Relaxed structures from a DFT study of interstitial H near the interface of amorphous SiO2 on amorphous InGaZnO4 (model 2)

They can include metastable forms and reference structures, such as a clean host or a free molecule. Learned potentials proposed many of the starting structures, and made any amorphous part.

A periodic cell (Ga20HIn20O150Si35Zn20, charge -1), relaxed in r2SCAN:
246
Lattice="11 0 0 0 11 0 0 0 26.7144" pbc="T T T"
In 8.391 5.758 0.037
In 0.018 9.079 0.069
Zn 9.066 1.207 0.237
O 3.549 9.1 0.15
O 7.025 1.466 0.267
Zn 10.771 3.564 0.589
O 7.268 3.957 0.552
O 6.725 6.901 0.736
O 6.811 9.471 0.925
Zn 5.918 0.157 0.997
O 9.773 10.598 1.007
Ga 2.571 10.565 1.095
Zn 2.685 7.597 1.214
O 9.785 7.882 1.333
Zn 2.41 2.595 1.66
O 3.968 6.274 1.689
O 4.25 0.078 1.81
O 9.599 2.467 1.809
O 1.472 9.218 1.806
O 1.06 4.115 1.997
O 9.092 5.368 2.074
O 1.663 0.905 2.15
Zn 10.72 6.575 2.341
In 8.512 9.265 2.271
Zn 10.602 0.759 2.438
In 7.911 3.454 2.582
In 5.736 6.679 2.583
O 1.498 6.863 2.932
O 3.545 3.346 2.963
In 2.843 5.265 3.174
O 6.622 2.04 3.401
O 7.475 7.665 3.456
Ga 4.57 10.281 3.473
O 8.942 10.85 3.549
O 6.765 5.089 3.637
Ga 1.638 8.614 3.626
In 0.062 3.618 3.747
O 3.542 8.774 3.716
Ga 8.503 6.011 3.817
O 6.37 10.212 3.767
Zn 4.824 2.415 4.018
Zn 1.937 0.86 4.25
O 0.177 1.657 4.249
Ga 7.37 0.687 4.442
O 9.161 4.089 4.394
O 4.443 6.272 4.415
O 10.071 6.759 4.428
O 3.871 0.646 4.503
O 0.931 10.035 4.612
Zn 10.102 0.119 5.143
O 1.539 4.65 5.067
Zn 6.884 8.695 5.112
Ga 5.737 5.153 5.319
Ga 3.717 7.726 5.454
O 1.791 7.792 5.542
O 4.569 3.661 5.598
O 8.642 1.355 5.664
O 5.032 9.023 5.97
Ga 2.764 3.634 6.127
In 0.251 6.336 6.109
O 6.646 6.739 6.127
O 8.304 9.577 6.103
O 6.179 0.972 6.247
O 2.37 1.814 6.29
In 9.041 3.262 6.403
O 7.047 4.232 6.398
In 4.302 0.085 6.522
Ga 1.091 9.486 6.457
O 10.99 10.979 6.926
O 3.964 6.687 7.035
O 9.549 5.317 7.125
Zn 7.864 0.398 7.295
Zn 6.155 2.701 7.261
Ga 7.732 5.801 7.321
O 2.689 9.888 7.267
Ga 0.892 1.492 7.414
O 10.887 3.026 7.417
O 10.863 8.326 7.438
Zn 5.564 7.751 7.486
Ga 9.044 8.842 7.577
O 2.804 4.125 7.892
O 8.043 2.284 8.133
O 1.054 6.096 8.176
Ga 2.959 5.962 8.367
O 8.195 7.408 8.364
O 4.416 0.611 8.598
Zn 10.981 4.512 8.666
O 8.365 10.13 8.784
Zn 3.333 2.513 8.864
O 5.394 3.067 8.994
O 1.665 1.437 9.089
O 7.176 5.248 9.061
O 5.404 8.72 9.06
Ga 0.642 7.811 9.221
In 3.531 9.704 9.18
O 2.555 7.734 9.552
Ga 8.6 2.686 9.816
O 4.142 5.739 9.826
Ga 8.697 6.166 9.823
Ga 5.642 4.646 9.916
O 0.483 9.568 10.026
Zn 9.815 10.569 10.031
O 9.964 1.5 10.17
O 9.483 4.376 10.153
O 10.312 7.06 10.238
In 7.031 8.934 10.287
In 5.28 1.345 10.42
Ga 0.697 1.981 10.53
O 3.686 2.631 10.846
O 1.044 3.798 10.854
O 7.351 2.133 11.101
O 3.459 10.563 11.069
Ga 3.67 7.057 11.15
O 7.854 7.103 11.186
O 6.072 10.607 11.288
O 8.711 9.716 11.516
Ga 2.742 3.898 11.682
O 5.912 4.723 11.744
In 1.536 10.084 11.746
Zn 10.571 4.646 11.924
O 5.27 7.844 11.882
O 0.906 1.08 12.107
O 2.983 5.661 12.276
In 9.634 7.925 12.259
O 2.668 8.235 12.287
In 7.588 0.362 12.453
Zn 6.936 3.376 12.672
In 6.654 6.397 12.787
In 4.361 9.618 12.765
O 10.758 6.279 12.855
Zn 1.452 7.001 13.199
O 0.279 9.041 13.3
O 2.599 3.382 13.445
O 6.168 1.829 13.472
O 8.081 4.71 13.546
O 10.34 3.427 13.598
O 8.12 7.574 13.824
O 2.426 10.454 13.813
O 8.961 0.607 13.857
In 0.954 2.068 13.909
O 5.585 10.474 14.163
In 3.446 5.034 14.328
O 5.256 6.187 14.44
Si 1.12 9.815 14.494
Si 9.181 4.06 14.584
Si 5.598 0.986 14.748
O 0.156 0.034 15.007
O 2.131 6.458 15.111
O 4.15 1.544 15.231
Si 9.514 10.899 15.164
O 8.332 2.962 15.419
Si 8.111 8.055 15.371
O 9.007 9.39 15.394
O 3.973 8.205 15.624
O 1.638 2.469 15.748
O 9.872 4.979 15.748
Si 5.256 7.217 15.736
O 6.535 8.171 15.772
O 1.393 8.867 15.763
O 6.596 1.113 16.025
Si 2.478 7.723 16.092
Si 3.162 2.398 16.171
O 3.858 3.97 16.232
O 9.169 0.71 16.499
Si 7.985 1.807 16.497
O 8.68 7.084 16.5
O 5.031 6.222 16.992
Si 9.393 5.77 17.094
Si 4.707 4.716 17.495
O 3.155 1.86 17.677
O 6.04 3.89 17.713
O 2.512 7.487 17.672
O 7.978 2.326 18.006
O 8.402 4.911 18.015
O 10.57 6.293 18.076
O 0.733 0.698 18.41
Si 7.429 3.738 18.575
Si 1.992 1.701 18.786
O 3.786 4.686 18.789
O 1.336 3.118 19.199
Si 2.58 7.827 19.263
O 9.832 9.75 19.273
O 2.975 9.369 19.549
Si 10.837 0.006 19.588
Si 10.794 6.519 19.68
O 1.142 7.396 19.85
O 2.856 1.025 19.979
H 6.52 5.726 20.029
O 3.7 6.952 20.005
O 7.273 3.594 20.151
O 10.859 5.032 20.349
Si 3.714 5.359 20.286
O 9.927 1.111 20.369
O 9.666 7.417 20.431
Si 1.061 3.956 20.563
Si 9.255 8.968 20.625
Si 2.538 10.557 20.575
O 0.939 10.452 20.656
O 2.325 4.864 20.929
O 7.668 9.029 20.989
Si 6.476 4.684 21.186
O 4.82 4.91 21.303
O 0.865 2.843 21.724
Si 9.368 0.583 21.808
O 7.752 0.523 21.903
O 9.794 9.964 21.851
O 3.174 10.505 22.033
O 7.37 5.642 22.191
Si 7.219 10.005 22.237
O 6.256 3.376 22.349
O 5.628 9.894 22.329
O 10.01 1.493 22.976
Si 4.426 10.713 23.021
Si 0.422 2.277 23.16
O 4.923 1.217 23.27
O 9.626 5.006 23.382
O 8.913 7.425 23.414
Si 5.482 2.731 23.543
Si 8.264 5.914 23.47
O 7.815 9.718 23.731
O 1.382 1.251 24.002
O 4.104 3.447 24.161
O 0.483 3.51 24.193
O 0.959 6.043 24.266
Si 8.89 8.696 24.4
O 3.968 10.054 24.428
Si 10.79 4.93 24.466
O 6.53 2.73 24.817
O 3.205 7.463 24.773
O 7.557 5.659 24.886
O 10.301 9.272 24.869
Si 2.087 6.431 25.359
Si 4.026 8.743 25.364
O 5.595 8.345 25.464
Si 1.248 1.327 25.629
Si 3.547 3.586 25.658
O 8.19 8.193 25.814
O 2.825 5.026 25.861
O 10.258 4.943 26.028
O 10.831 1.883 26.2
O 2.427 2.433 26.197
O 1.576 10.873 26.256
Si 6.393 2.896 26.404
Si 6.758 8.252 26.55
O 1.329 7.183 26.581
O 4.79 3.216 26.686

A periodic cell (Ga20HIn20O150Si35Zn20, charge -1), relaxed in r2SCAN:
246
Lattice="11 0 0 0 11 0 0 0 26.7144" pbc="T T T"
O 7.002 1.434 0.072
In 0.021 9.115 0.146
Zn 9.038 1.179 0.199
O 3.556 9.078 0.168
O 7.25 3.927 0.449
Zn 10.706 3.579 0.541
O 6.712 6.914 0.745
Zn 5.92 0.195 0.964
O 6.784 9.49 1.017
Ga 2.584 10.567 1.112
O 9.745 10.626 1.065
Zn 2.674 7.596 1.237
O 9.849 7.946 1.458
Zn 2.314 2.605 1.7
O 3.965 6.274 1.699
O 4.259 0.096 1.802
O 9.551 2.476 1.774
O 1.501 9.22 1.831
O 0.988 4.144 1.988
O 9.035 5.39 2.021
O 1.636 0.887 2.174
Zn 10.739 6.505 2.285
In 8.515 9.283 2.321
Zn 10.559 0.8 2.453
In 7.879 3.488 2.524
In 5.729 6.709 2.585
O 3.483 3.348 2.977
O 1.491 6.859 2.954
In 2.841 5.282 3.188
O 6.599 2.048 3.346
O 7.462 7.678 3.481
Ga 4.564 10.296 3.465
O 6.743 5.1 3.623
Ga 1.617 8.615 3.638
O 8.914 10.882 3.584
O 3.529 8.795 3.736
In 0.036 3.646 3.756
Ga 8.497 6.027 3.781
O 6.35 10.23 3.81
Zn 4.805 2.428 3.987
Zn 1.913 0.857 4.238
O 0.16 1.684 4.261
Ga 7.348 0.723 4.433
O 9.127 4.101 4.374
O 4.435 6.292 4.423
O 10.069 6.735 4.422
O 3.851 0.663 4.487
O 0.904 10.042 4.619
O 1.525 4.659 5.079
Zn 6.865 8.715 5.129
Zn 10.082 0.147 5.155
Ga 5.732 5.169 5.308
Ga 3.707 7.748 5.457
O 4.562 3.672 5.58
O 1.778 7.806 5.554
O 8.616 1.386 5.667
O 5.014 9.041 5.998
Ga 2.76 3.639 6.116
In 0.244 6.341 6.099
O 6.63 6.758 6.139
O 8.286 9.598 6.12
O 6.157 1.001 6.239
O 2.366 1.821 6.297
In 9.025 3.287 6.391
O 7.033 4.253 6.401
In 4.281 0.108 6.503
Ga 1.07 9.501 6.457
O 10.966 10.994 6.934
O 3.949 6.7 7.034
O 9.536 5.332 7.139
Zn 7.844 0.414 7.284
Zn 6.139 2.719 7.253
Ga 7.718 5.819 7.323
O 2.666 9.917 7.262
Ga 0.879 1.506 7.405
O 10.869 3.036 7.416
O 10.85 8.339 7.445
Zn 5.547 7.759 7.495
Ga 9.034 8.858 7.582
O 2.799 4.127 7.885
O 8.03 2.301 8.128
O 1.047 6.107 8.173
Ga 2.95 5.961 8.354
O 8.185 7.428 8.377
O 4.41 0.624 8.585
Zn 10.964 4.529 8.651
Zn 3.325 2.512 8.848
O 8.35 10.148 8.791
O 5.39 3.075 8.994
O 1.65 1.446 9.084
O 7.171 5.261 9.068
O 5.389 8.717 9.079
Ga 0.64 7.821 9.212
In 3.524 9.718 9.157
O 2.552 7.751 9.542
Ga 8.587 2.708 9.804
O 4.142 5.751 9.81
Ga 8.698 6.18 9.818
Ga 5.636 4.653 9.912
O 0.48 9.579 10.021
Zn 9.819 10.584 10.012
O 9.942 1.515 10.18
O 9.474 4.391 10.156
O 10.317 7.069 10.239
In 7.036 8.949 10.275
In 5.267 1.346 10.409
Ga 0.679 2 10.513
O 3.675 2.638 10.836
O 1.03 3.814 10.843
O 3.471 10.591 11.048
O 7.342 2.155 11.095
Ga 3.68 7.084 11.118
O 7.864 7.12 11.187
O 6.08 10.62 11.293
O 8.72 9.732 11.513
Ga 2.731 3.914 11.652
O 5.898 4.737 11.746
In 1.548 10.112 11.724
Zn 10.565 4.669 11.913
O 5.279 7.851 11.876
O 0.895 1.097 12.09
O 2.97 5.685 12.233
In 9.643 7.943 12.249
O 2.682 8.265 12.263
In 7.621 0.395 12.417
Zn 6.916 3.386 12.668
In 4.378 9.639 12.735
In 6.669 6.409 12.774
O 10.757 6.293 12.857
Zn 1.45 7.035 13.15
O 0.293 9.059 13.286
O 2.591 3.411 13.423
O 6.186 1.822 13.469
O 10.332 3.449 13.601
O 8.063 4.714 13.561
O 8.152 7.555 13.838
O 2.431 10.49 13.788
O 8.952 0.623 13.864
In 0.95 2.09 13.881
O 5.556 10.471 14.179
In 3.453 5.077 14.259
O 5.271 6.209 14.421
Si 1.132 9.845 14.471
Si 9.17 4.064 14.587
Si 5.598 0.986 14.739
O 0.163 0.055 14.993
O 2.144 6.498 15.053
O 4.162 1.587 15.211
Si 9.526 10.907 15.156
O 8.328 2.954 15.418
Si 8.152 8.054 15.376
O 9.039 9.393 15.38
O 4 8.236 15.591
O 1.624 2.465 15.727
Si 5.28 7.246 15.705
O 1.42 8.905 15.746
O 9.846 4.967 15.778
O 6.576 8.172 15.779
O 6.593 1.099 16.024
Si 2.501 7.751 16.037
Si 3.152 2.431 16.131
O 3.811 4.026 16.174
O 9.174 0.703 16.502
Si 7.985 1.788 16.478
O 8.745 7.121 16.535
O 5.055 6.255 16.967
Si 9.399 5.773 17.122
Si 4.703 4.738 17.401
O 6.035 3.886 17.544
O 2.533 7.468 17.609
O 3.181 1.941 17.653
O 7.973 2.33 17.99
O 8.341 4.958 18.034
O 10.586 6.202 18.136
O 0.754 0.819 18.424
Si 7.371 3.741 18.469
Si 2.051 1.776 18.794
O 3.877 4.718 18.759
Si 2.61 7.88 19.177
O 9.917 9.773 19.237
O 1.472 3.203 19.27
O 3.005 9.428 19.408
Si 10.875 0.063 19.578
Si 10.883 6.538 19.709
O 1.179 7.493 19.793
O 2.94 1.056 19.941
O 3.724 7.019 19.943
O 7.057 3.677 20.022
Si 3.897 5.444 20.226
O 9.921 1.112 20.385
O 9.722 7.425 20.424
O 0.136 5.128 20.474
Si 2.599 10.579 20.492
Si 9.329 8.991 20.583
O 1.002 10.511 20.616
Si 1.293 4.005 20.671
O 7.734 9.074 20.898
O 2.668 4.787 21.034
O 5.288 5.298 20.974
Si 6.398 4.196 21.424
Si 9.428 0.556 21.845
O 1.016 2.879 21.795
O 9.879 9.947 21.826
O 3.259 10.432 21.922
O 7.816 0.462 22.026
O 5.542 2.979 22.102
Si 7.291 9.909 22.252
O 7.462 4.712 22.425
O 5.696 9.83 22.363
H 7.585 6.969 22.508
O 10.084 1.506 22.962
Si 4.403 10.508 23.038
Si 0.472 2.316 23.209
O 9.649 4.987 23.284
Si 8.24 5.943 23.366
O 4.798 0.974 23.568
Si 5.191 2.532 23.594
O 7.911 9.451 23.666
O 9.407 7.24 23.891
O 1.409 1.266 24.049
O 3.87 3.312 24.191
O 0.462 3.536 24.243
O 1.03 6.008 24.276
O 3.795 9.741 24.305
Si 10.757 4.993 24.417
Si 9.036 8.641 24.524
O 6.396 2.809 24.664
O 7.495 5.701 24.81
O 3.332 7.238 24.947
O 10.287 9.52 25
Si 4.044 8.617 25.416
Si 2.077 6.339 25.453
O 5.652 8.44 25.495
Si 1.207 1.277 25.667
Si 3.45 3.5 25.735
O 8.243 8.267 25.944
O 2.737 4.916 26.004
O 10.228 4.975 25.996
O 10.79 1.851 26.2
O 2.376 2.352 26.304
Si 6.369 2.89 26.285
O 1.563 10.834 26.29
In 8.336 5.759 26.636
O 1.304 7.149 26.627
Si 6.784 8.297 26.609
O 4.774 3.146 26.651

A periodic cell (Ga20HIn20O150Si35Zn20, net moment 1 μB), relaxed in r2SCAN:
246
Lattice="11 0 0 0 11 0 0 0 26.7144" pbc="T T T"
O 6.977 1.446 0.125
In 8.351 5.764 0.086
In 0.049 9.027 0.148
Zn 9.007 1.175 0.244
O 3.557 9.15 0.162
O 7.221 3.94 0.514
Zn 10.681 3.577 0.632
O 6.717 6.943 0.754
O 6.826 9.522 0.957
O 9.762 10.57 0.993
Zn 5.917 0.213 1.056
Ga 2.55 10.606 1.099
Zn 2.744 7.648 1.284
O 9.776 7.847 1.381
Zn 2.324 2.615 1.693
O 3.981 6.27 1.693
O 4.229 0.107 1.824
O 9.514 2.434 1.797
O 1.487 9.237 1.83
O 0.982 4.131 2.027
O 9.047 5.334 2.085
O 1.613 0.914 2.153
In 8.515 9.244 2.303
Zn 10.551 0.762 2.446
Zn 10.721 6.52 2.362
In 7.86 3.442 2.587
In 5.729 6.684 2.61
O 3.524 3.364 2.927
O 1.495 6.867 2.946
In 2.833 5.276 3.184
O 6.565 1.989 3.335
O 7.469 7.646 3.477
Ga 4.542 10.276 3.474
O 8.914 10.852 3.543
O 6.732 5.069 3.64
Ga 1.616 8.609 3.649
O 3.525 8.763 3.714
In 0.039 3.626 3.808
Ga 8.481 5.983 3.837
O 6.34 10.193 3.775
Zn 4.777 2.401 3.991
Zn 1.895 0.849 4.264
O 0.136 1.652 4.251
Ga 7.325 0.68 4.44
O 9.115 4.072 4.401
O 4.421 6.269 4.419
O 10.069 6.712 4.421
O 3.833 0.638 4.497
O 0.894 10.029 4.617
O 1.523 4.65 5.076
Zn 6.856 8.686 5.125
Zn 10.059 0.109 5.151
Ga 5.702 5.138 5.325
Ga 3.694 7.72 5.463
O 1.77 7.788 5.549
O 8.603 1.357 5.649
O 4.534 3.643 5.573
O 5.007 9.012 5.98
Ga 2.739 3.618 6.127
In 0.226 6.33 6.125
O 6.622 6.729 6.119
O 8.291 9.571 6.093
O 6.152 0.96 6.223
O 2.33 1.802 6.272
In 9.008 3.254 6.415
O 7.007 4.218 6.399
In 4.276 0.072 6.509
Ga 1.055 9.481 6.461
O 10.948 10.968 6.929
O 3.949 6.662 7.026
O 9.517 5.308 7.122
Zn 7.839 0.386 7.285
Zn 6.125 2.678 7.255
Ga 7.702 5.787 7.315
O 2.658 9.884 7.254
Ga 0.86 1.48 7.403
O 10.862 3.018 7.412
O 10.835 8.309 7.431
Zn 5.545 7.729 7.491
Ga 9.016 8.829 7.573
O 2.774 4.105 7.889
O 8.012 2.266 8.122
O 1.034 6.083 8.171
Ga 2.937 5.945 8.354
O 8.161 7.398 8.356
O 4.397 0.59 8.578
Zn 10.993 4.483 8.684
O 8.336 10.117 8.777
Zn 3.31 2.49 8.853
O 5.36 3.039 8.983
O 1.641 1.414 9.072
O 7.149 5.229 9.054
O 5.38 8.701 9.061
Ga 0.625 7.798 9.211
In 3.508 9.686 9.157
O 2.537 7.726 9.535
Ga 8.566 2.676 9.804
O 4.122 5.729 9.801
Ga 8.679 6.147 9.801
Ga 5.609 4.622 9.893
O 0.47 9.556 10.008
Zn 9.802 10.553 10.008
O 9.454 4.359 10.136
O 9.928 1.486 10.159
O 10.293 7.044 10.218
In 7.012 8.916 10.282
In 5.233 1.299 10.417
Ga 0.663 1.968 10.501
O 3.654 2.608 10.837
O 1.016 3.793 10.793
O 3.466 10.566 11.043
O 7.307 2.109 11.073
Ga 3.667 7.052 11.122
O 7.846 7.088 11.168
O 6.063 10.581 11.308
O 8.706 9.703 11.504
Ga 2.707 3.89 11.641
O 5.839 4.707 11.725
In 1.538 10.085 11.715
Zn 10.545 4.633 11.886
O 5.268 7.823 11.865
O 0.886 1.07 12.073
O 2.952 5.655 12.232
In 9.631 7.907 12.231
O 2.672 8.239 12.262
In 7.611 0.364 12.415
Zn 6.828 3.333 12.628
In 6.653 6.366 12.749
In 4.37 9.61 12.738
O 10.753 6.258 12.825
Zn 1.441 6.998 13.146
O 0.267 9.034 13.27
O 2.552 3.382 13.412
O 8.028 4.658 13.444
O 6.143 1.77 13.464
O 10.285 3.362 13.517
O 8.956 0.677 13.835
O 8.14 7.524 13.812
O 2.402 10.475 13.772
In 0.931 2.049 13.876
O 5.55 10.418 14.204
In 3.436 5.026 14.261
O 5.261 6.157 14.403
Si 9.115 3.999 14.475
Si 1.104 9.822 14.454
Si 5.572 0.94 14.747
O 0.135 0.029 14.987
O 2.147 6.465 15.053
Si 9.494 10.941 15.134
O 4.125 1.515 15.217
Si 8.167 8.046 15.342
O 8.934 9.453 15.322
O 8.245 2.964 15.377
O 9.813 4.941 15.599
O 4.013 8.191 15.59
O 1.602 2.413 15.732
Si 5.282 7.184 15.694
O 1.416 8.878 15.716
O 6.607 8.062 15.812
O 6.559 1.1 16.04
Si 2.5 7.731 16.019
Si 3.124 2.354 16.149
O 3.807 3.943 16.183
O 9.155 0.75 16.482
Si 7.947 1.815 16.471
O 8.934 7.181 16.454
Si 9.405 5.726 16.948
O 5.049 6.184 16.945
Si 4.61 4.713 17.428
O 2.503 7.489 17.6
O 3.156 1.837 17.669
O 5.882 3.849 17.823
O 8.21 5.022 17.788
O 10.664 5.869 17.949
O 7.943 2.398 17.979
Si 7.372 3.822 18.463
O 0.78 0.706 18.602
O 3.641 4.835 18.685
Si 2.081 1.687 18.859
Si 2.426 7.877 19.167
O 1.514 3.13 19.295
Si 10.768 6.322 19.505
O 2.684 9.438 19.456
O 10.039 9.724 19.518
O 0.992 7.366 19.684
Si 10.894 0.064 19.817
O 9.428 7.141 19.927
O 2.985 1.005 20.024
O 3.57 7.099 19.989
O 7.332 3.921 20.072
Si 3.788 5.518 20.157
O 0.064 5.008 20.419
O 9.926 1.209 20.46
Si 9.527 8.619 20.649
Si 2.56 10.565 20.624
Si 1.299 3.978 20.652
O 5.257 5.353 20.746
O 2.633 4.823 21.037
O 0.984 10.675 20.982
O 8.062 9.116 21.186
Si 6.491 4.507 21.336
H 10.512 8.458 21.703
O 1.092 2.906 21.834
O 3.443 10.266 21.905
O 7.781 0.673 21.995
Si 9.365 1.018 21.973
O 5.856 3.311 22.211
O 7.405 5.466 22.228
Si 7.48 10.089 22.345
O 5.905 9.829 22.505
O 10.081 10.634 22.541
O 9.844 2.226 22.932
Si 4.563 10.572 23.01
O 4.912 1.123 23.24
Si 0.423 2.51 23.236
O 8.687 7.464 23.399
O 9.687 5.131 23.45
Si 8.253 5.901 23.532
Si 5.307 2.646 23.559
O 8.178 9.92 23.819
O 1.176 1.297 24.021
O 3.939 3.339 24.144
O 0.629 3.695 24.295
O 0.973 6.194 24.334
O 3.967 10.002 24.391
Si 8.984 8.648 24.462
Si 10.835 5.066 24.558
O 6.45 2.812 24.713
O 3.284 7.435 24.841
O 7.527 5.614 24.916
O 10.475 8.926 24.908
Si 2.127 6.462 25.434
Si 4.055 8.75 25.4
O 5.639 8.416 25.48
Si 1.142 1.333 25.654
Si 3.457 3.548 25.674
O 8.204 8.223 25.846
O 2.817 5.016 25.873
O 10.25 5.027 26.091
O 10.735 1.919 26.202
O 2.342 2.423 26.223
Si 6.356 2.901 26.337
O 1.521 10.887 26.262
O 4.75 3.173 26.627
Si 6.775 8.306 26.59
O 1.395 7.178 26.678

A periodic cell (Ga20HIn20O150Si35Zn20, charge +1), relaxed in r2SCAN:
246
Lattice="11 0 0 0 11 0 0 0 26.7144" pbc="T T T"
O 6.968 1.443 0.128
In 8.34 5.733 0.07
Zn 8.997 1.192 0.242
In 0.052 9.039 0.161
O 3.56 9.156 0.174
O 7.213 3.932 0.522
Zn 10.688 3.581 0.627
O 6.739 6.939 0.754
Zn 5.888 0.188 0.995
O 6.815 9.511 0.966
O 9.747 10.591 1.026
Ga 2.554 10.61 1.11
Zn 2.742 7.652 1.284
O 9.784 7.881 1.406
Zn 2.33 2.619 1.675
O 3.983 6.274 1.687
O 4.231 0.118 1.832
O 9.518 2.441 1.802
O 1.485 9.249 1.842
O 0.99 4.132 2.024
O 9.055 5.342 2.079
O 1.62 0.921 2.183
In 8.493 9.248 2.32
Zn 10.725 6.527 2.351
Zn 10.553 0.779 2.454
In 7.862 3.445 2.589
In 5.736 6.68 2.599
O 3.508 3.354 2.944
O 1.5 6.875 2.939
In 2.832 5.278 3.173
O 6.578 2.008 3.378
O 7.471 7.648 3.479
Ga 4.559 10.276 3.473
O 6.741 5.074 3.635
O 8.94 10.873 3.556
Ga 1.613 8.614 3.655
O 3.524 8.775 3.722
In 0.045 3.631 3.803
Ga 8.49 5.986 3.831
O 6.362 10.192 3.782
Zn 4.777 2.403 3.991
Zn 1.905 0.874 4.293
O 0.124 1.649 4.251
O 9.121 4.063 4.4
O 4.424 6.266 4.411
O 10.078 6.708 4.416
O 3.851 0.63 4.514
Ga 7.316 0.687 4.466
O 0.874 10.035 4.628
O 1.525 4.661 5.069
Zn 6.872 8.671 5.136
Zn 10.064 0.067 5.163
Ga 5.709 5.139 5.316
Ga 3.7 7.716 5.454
O 1.773 7.796 5.546
O 4.545 3.639 5.584
O 8.635 1.326 5.678
O 5.022 9.005 5.977
Ga 2.742 3.633 6.114
In 0.225 6.329 6.129
O 6.621 6.727 6.116
O 8.333 9.559 6.072
O 6.187 0.955 6.223
O 2.3 1.821 6.226
In 9.018 3.267 6.416
O 7.018 4.216 6.386
In 4.314 0.041 6.514
Ga 1.067 9.473 6.471
O 10.956 10.977 6.922
O 3.948 6.659 7.018
O 9.518 5.314 7.113
Zn 6.12 2.692 7.242
Zn 7.857 0.387 7.319
Ga 7.707 5.79 7.31
O 2.667 9.894 7.254
Ga 0.862 1.497 7.393
O 10.855 3.025 7.427
O 10.845 8.313 7.435
Zn 5.543 7.716 7.498
Ga 9.022 8.821 7.578
O 2.775 4.101 7.882
O 7.989 2.276 8.118
O 1.038 6.079 8.17
Ga 2.938 5.949 8.352
O 8.158 7.395 8.354
O 4.407 0.601 8.57
Zn 0.024 4.474 8.721
Zn 3.331 2.494 8.844
O 8.34 10.114 8.771
O 5.353 3.047 8.969
O 7.151 5.222 9.043
O 5.383 8.724 9.044
O 1.663 1.429 9.051
Ga 0.63 7.8 9.218
In 3.505 9.69 9.164
O 2.541 7.726 9.529
Ga 8.566 2.67 9.809
O 4.126 5.731 9.794
Ga 8.681 6.139 9.801
Ga 5.614 4.63 9.894
O 0.474 9.562 10.004
Zn 9.792 10.544 10.029
O 9.94 1.482 10.113
O 9.451 4.352 10.138
O 10.291 7.044 10.211
In 6.994 8.895 10.303
In 5.233 1.286 10.433
Ga 0.669 1.964 10.485
O 3.665 2.623 10.818
O 1.017 3.797 10.761
O 3.468 10.579 11.042
O 7.303 2.092 11.064
Ga 3.672 7.049 11.125
O 7.847 7.074 11.167
O 6.056 10.569 11.31
O 8.694 9.694 11.505
Ga 2.703 3.9 11.63
O 5.845 4.7 11.72
In 1.538 10.086 11.717
Zn 10.54 4.617 11.893
O 5.278 7.826 11.851
O 0.887 1.074 12.057
O 2.956 5.656 12.23
In 9.629 7.903 12.237
O 2.68 8.242 12.255
In 7.585 0.342 12.445
Zn 6.84 3.327 12.625
O 10.771 6.257 12.798
In 6.657 6.356 12.756
In 4.364 9.606 12.75
Zn 1.45 7.003 13.159
O 0.273 9.026 13.264
O 2.55 3.374 13.39
O 8.041 4.654 13.425
O 6.126 1.777 13.455
O 10.293 3.364 13.514
O 8.968 0.686 13.818
O 8.148 7.513 13.81
O 2.399 10.474 13.765
In 0.931 2.04 13.872
O 5.572 10.425 14.188
In 3.43 5.01 14.269
O 5.255 6.15 14.392
Si 9.12 4.001 14.472
Si 1.103 9.819 14.452
Si 5.569 0.946 14.749
O 0.134 0.029 14.976
O 2.148 6.463 15.05
Si 9.491 10.947 15.125
O 4.116 1.501 15.217
Si 8.168 8.047 15.339
O 8.921 9.461 15.296
O 8.245 2.966 15.365
O 9.809 4.955 15.588
O 4.014 8.189 15.574
O 1.604 2.42 15.722
Si 5.279 7.177 15.686
O 1.417 8.874 15.71
O 6.606 8.052 15.799
O 6.559 1.111 16.033
Si 2.503 7.731 16.021
Si 3.121 2.345 16.156
O 3.808 3.932 16.183
O 9.154 0.755 16.471
Si 7.948 1.824 16.47
O 8.945 7.195 16.452
Si 9.402 5.733 16.945
O 5.038 6.178 16.933
Si 4.605 4.709 17.431
O 2.51 7.5 17.6
O 3.145 1.824 17.671
O 5.878 3.848 17.829
O 8.197 5.034 17.771
O 10.659 5.863 17.948
O 7.948 2.41 17.973
Si 7.371 3.832 18.461
O 0.777 0.696 18.617
O 3.63 4.837 18.681
Si 2.075 1.679 18.87
Si 2.421 7.877 19.171
O 1.51 3.124 19.298
Si 10.762 6.319 19.505
O 2.675 9.437 19.47
O 10.037 9.722 19.528
O 0.986 7.363 19.678
Si 10.886 0.064 19.835
O 9.423 7.139 19.925
O 2.984 1.003 20.035
O 3.563 7.096 19.992
O 7.339 3.935 20.07
Si 3.779 5.514 20.157
O 0.06 5.006 20.42
O 9.915 1.214 20.463
Si 2.561 10.563 20.638
Si 1.293 3.974 20.653
O 5.251 5.349 20.739
Si 9.518 8.616 20.651
O 2.629 4.815 21.04
O 0.982 10.684 21.001
O 8.039 9.095 21.177
Si 6.492 4.519 21.331
H 10.503 8.441 21.706
O 1.081 2.901 21.836
O 3.45 10.262 21.917
O 7.743 0.69 21.969
Si 9.345 0.996 21.973
O 5.865 3.324 22.218
O 7.398 5.491 22.221
Si 7.483 10.102 22.317
O 5.914 9.824 22.536
O 9.977 10.588 22.509
O 9.835 2.195 22.945
Si 4.568 10.575 23.019
O 4.911 1.13 23.244
Si 0.41 2.494 23.232
O 8.708 7.474 23.407
O 9.672 5.127 23.452
Si 8.248 5.914 23.524
Si 5.307 2.653 23.555
O 8.179 9.938 23.815
O 1.171 1.288 24.029
O 3.936 3.344 24.147
O 0.615 3.683 24.295
O 0.958 6.192 24.342
O 3.974 10.013 24.409
Si 8.998 8.663 24.458
Si 10.827 5.057 24.551
O 6.444 2.817 24.719
O 7.512 5.637 24.907
O 3.269 7.443 24.853
O 10.481 8.964 24.919
Si 2.113 6.464 25.438
Si 4.051 8.753 25.405
O 5.632 8.404 25.491
Si 1.135 1.333 25.656
Si 3.449 3.553 25.672
O 8.21 8.258 25.844
O 2.805 5.018 25.88
O 10.243 5.021 26.09
O 10.729 1.915 26.214
O 2.334 2.425 26.231
Si 6.342 2.898 26.338
O 1.51 10.892 26.287
O 4.738 3.174 26.635
Si 6.78 8.301 26.586
O 1.383 7.183 26.687
